Relaxed surfaces of As2Te3 (P21/m)

Miller indices refer to the conventional cell with roughly a = 7.1 Å, b = 16.4 Å, c = 10.8 Å, beta = 102.2°. A slab's termination, or an adsorbate's site, needn't be the most stable one. Unless it was free, the lattice is the bulk crystal's, which may come from another functional.

A (001) slab (32 As and 48 Te atoms), relaxed in r2SCAN+D4:
80
Lattice="7.0052 0 0 0 16.2527 0 0 0 31.4866" pbc="T T F"
Te 5.989 2.05 7.112
Te 2.49 4.063 7.148
Te 5.989 6.076 7.112
Te 2.357 0.019 7.178
Te 2.357 8.108 7.178
Te 5.768 10.14 7.189
Te 2.243 12.19 7.173
Te 5.768 14.239 7.189
As 4.868 4.063 8.495
As 1.226 1.958 8.649
As 1.226 6.168 8.649
As 1.125 10.246 8.818
As 4.66 12.19 8.793
As 1.125 14.133 8.818
As 4.62 8.32 8.861
As 4.62 16.059 8.861
Te 3.484 10.179 10.535
Te 6.977 12.19 10.503
Te 3.484 14.2 10.535
Te 0.019 8.136 10.661
Te 0.019 16.243 10.661
Te 3.564 2.05 10.769
Te 0.079 4.063 10.773
Te 3.564 6.077 10.769
As 2.432 0.194 12.447
As 5.919 2.12 12.45
As 5.919 6.006 12.45
As 2.432 7.932 12.447
As 2.413 4.063 12.539
As 5.839 10.052 12.612
As 5.839 14.327 12.612
As 2.204 12.19 12.878
Te 4.707 0.009 14.11
Te 1.276 2.027 14.124
Te 4.801 4.063 14.122
Te 1.276 6.099 14.124
Te 4.707 8.117 14.11
Te 1.064 10.142 14.204
Te 4.562 12.19 14.188
Te 1.064 14.238 14.204
Te 3.602 2.015 17.283
Te 0.104 4.063 17.299
Te 3.602 6.111 17.283
Te 6.964 8.136 17.377
Te 3.39 10.153 17.362
Te 6.87 12.19 17.365
Te 3.39 14.226 17.362
Te 6.964 16.243 17.377
As 2.462 4.063 18.609
As 5.832 1.926 18.874
As 5.832 6.201 18.874
As 2.253 12.19 18.948
As 2.233 8.32 19.039
As 5.752 10.246 19.037
As 5.752 14.133 19.037
As 2.233 16.059 19.039
Te 1.101 10.176 20.718
Te 4.587 12.19 20.713
Te 1.101 14.203 20.718
Te 4.646 0.01 20.825
Te 4.646 8.116 20.825
Te 1.182 2.053 20.952
Te 4.693 4.063 20.984
Te 1.182 6.073 20.952
As 0.046 0.194 22.625
As 0.046 7.933 22.625
As 3.54 2.119 22.668
As 0.006 4.063 22.693
As 3.54 6.007 22.668
As 3.44 10.084 22.837
As 3.44 14.295 22.837
As 6.803 12.19 22.992
Te 5.903 2.014 24.297
Te 2.423 4.063 24.314
Te 5.903 6.113 24.297
Te 2.308 8.145 24.309
Te 2.176 12.19 24.339
Te 2.308 16.234 24.309
Te 5.681 10.177 24.375
Te 5.681 14.202 24.375
